Relaxed surfaces of RuTeSe (P213)

Miller indices refer to the conventional cell with roughly a = 6.2 Å. A slab's termination, or an adsorbate's site, needn't be the most stable one. Unless it was free, the lattice is the bulk crystal's, which may come from another functional.

A (100) slab (8 Ru, 8 Se and 8 Te atoms), relaxed in r2SCAN+rVV10:
24
Lattice="6.1916 0 0 0 6.1916 0 0 0 25.2466" pbc="T T F"
Te 0.831 3.908 7.191
Se 2.345 0.813 7.293
Ru 3.121 2.999 8.06
Ru 0.132 6.189 8.159
Se 5.46 2.316 8.688
Te 3.899 5.403 8.706
Te 2.324 2.328 10.324
Se 0.768 5.433 10.315
Ru 6.158 3.15 11.025
Ru 3.068 6.16 11.103
Te 5.426 0.781 11.849
Se 3.854 3.86 11.835
Se 2.338 0.765 13.411
Te 0.766 3.877 13.397
Ru 3.123 3.064 14.143
Ru 0.034 0.054 14.221
Se 5.424 2.337 14.932
Te 3.867 5.424 14.923
Te 2.292 2.307 16.541
Se 0.732 5.412 16.559
Ru 6.06 3.093 17.087
Ru 3.071 6.095 17.186
Se 3.847 3.908 17.954
Te 5.361 0.812 18.055

A (110) slab (12 Ru, 12 Se and 12 Te atoms), relaxed in r2SCAN+rVV10:
36
Lattice="6.1916 0 0 0 8.7563 0 0 0 27.6104" pbc="T T F"
Se 3.343 0.021 7.366
Te 0.696 7.655 8.223
Se 5.357 5.47 8.367
Ru 3.243 6.663 8.409
Ru 3.064 2.031 8.522
Te 5.56 2.179 9.209
Te 2.316 4.387 9.4
Ru 6.149 4.443 10.503
Ru 0.107 8.753 10.545
Se 2.399 1.082 10.577
Te 3.936 7.676 10.579
Se 3.873 4.367 11.588
Se 0.788 6.571 11.63
Se 5.477 1.128 12.684
Ru 3.167 2.195 12.667
Te 0.794 3.283 12.689
Ru 3.092 6.502 12.716
Te 2.364 -0.001 13.822
Te 5.46 6.568 13.788
Ru 6.187 0.066 14.894
Te 3.89 3.284 14.921
Ru 0.071 4.372 14.944
Se 2.381 5.439 14.926
Se 0.777 2.201 16.023
Se 3.884 8.753 15.981
Se 5.495 5.485 17.033
Te 0.84 7.648 17.031
Ru 3.054 2.124 17.108
Ru 3.203 6.57 17.065
Te 5.411 2.18 18.21
Te 2.464 4.389 18.401
Ru 6.159 4.536 19.088
Se 2.261 1.098 19.244
Ru 0.147 8.66 19.201
Te 3.792 7.668 19.387
Se 0.247 6.546 20.244

A (201) slab (16 Ru, 16 Se and 16 Te atoms), relaxed in r2SCAN+rVV10:
48
Lattice="6.1916 0 0 0 13.8449 0 0 0 24.8154" pbc="T T F"
Te 0.798 0.994 7.11
Te 5.869 4.619 7.122
Ru 3.181 13.815 7.68
Ru 5.916 7.01 7.821
Se 0.894 9.21 7.927
Se 5.415 12.854 7.885
Se 3.667 7.206 8.507
Se 2.339 3.836 8.604
Ru 0.03 2.819 8.954
Ru 3.059 9.584 9.052
Te 3.839 1.769 9.282
Te 2.311 12.099 9.291
Te 5.465 10.026 9.937
Te 0.696 6.558 10.063
Ru 3.064 5.513 10.291
Ru 6.166 12.521 10.3
Se 0.723 1.066 10.676
Se 5.379 4.494 10.674
Se 3.859 12.794 11.329
Se 2.377 9.326 11.368
Ru 3.026 1.341 11.724
Ru 0.053 8.33 11.787
Te 2.297 3.809 12.083
Te 3.876 7.261 12.072
Te 5.393 1.729 12.732
Te 0.78 12.122 12.744
Ru 3.149 11.053 13.029
Ru 6.122 4.197 13.091
Se 5.473 10.056 13.448
Se 0.763 6.589 13.487
Se 2.283 1.044 14.141
Se 3.819 4.472 14.14
Ru 6.16 0.025 14.525
Ru 3.07 6.862 14.515
Te 3.792 12.825 14.753
Te 2.369 9.357 14.879
Te 0.743 3.769 15.533
Te 5.407 7.284 15.524
Ru 6.155 9.798 15.763
Ru 3.125 2.719 15.862
Se 5.434 1.702 16.211
Se 0.572 12.177 16.309
Se 2.32 6.529 16.93
Se 3.99 10.173 16.888
Ru 2.82 12.373 16.994
Ru 0.085 5.568 17.135
Te 2.773 0.919 17.694
Te 3.894 4.544 17.705

A (210) slab (16 Ru, 16 Se and 16 Te atoms), relaxed in r2SCAN+rVV10:
48
Lattice="6.1916 0 0 0 13.8449 0 0 0 26.1999" pbc="T T F"
Te 3.928 1.794 7.258
Te 5.844 5.356 7.342
Ru 0.024 2.867 7.874
Se 2.399 3.849 7.909
Se 0.822 0.447 7.977
Ru 3.014 0.056 8.998
Ru 5.871 6.925 9.274
Se 3.606 6.559 9.847
Te 3.954 9.998 9.889
Te 5.415 13.481 9.925
Se 5.359 3.152 10.053
Ru 3.067 4.178 10.327
Ru 0.028 11.053 10.483
Se 2.337 12.064 10.573
Te 2.296 1.749 10.692
Se 0.859 8.687 10.723
Te 0.69 5.19 10.78
Ru 6.131 1.425 11.723
Ru 3.117 8.26 11.69
Se 3.833 1.054 12.712
Se 5.444 11.432 12.715
Te 3.853 4.52 12.784
Te 5.458 7.951 12.775
Ru 3.134 12.462 12.976
Ru 0.038 5.536 13.224
Te 2.362 10.048 13.425
Te 0.758 13.478 13.416
Se 0.737 3.099 13.488
Se 2.348 6.567 13.485
Ru 3.035 2.728 14.476
Ru 0.021 9.739 14.51
Te 3.786 12.808 15.419
Te 5.392 2.404 15.508
Se 3.954 9.311 15.477
Se 5.433 5.935 15.627
Ru 3.124 6.945 15.717
Ru 6.163 13.821 15.873
Se 2.263 1.001 16.147
Te 2.319 4.517 16.275
Te 0.859 8 16.311
Se 0.511 11.439 16.353
Ru 2.775 11.073 16.926
Ru 6.11 4.097 17.202
Se 3.918 3.707 18.223
Se 5.495 0.305 18.291
Ru 3.12 1.287 18.325
Te 0.833 2.36 18.942
Te 2.748 12.643 18.858
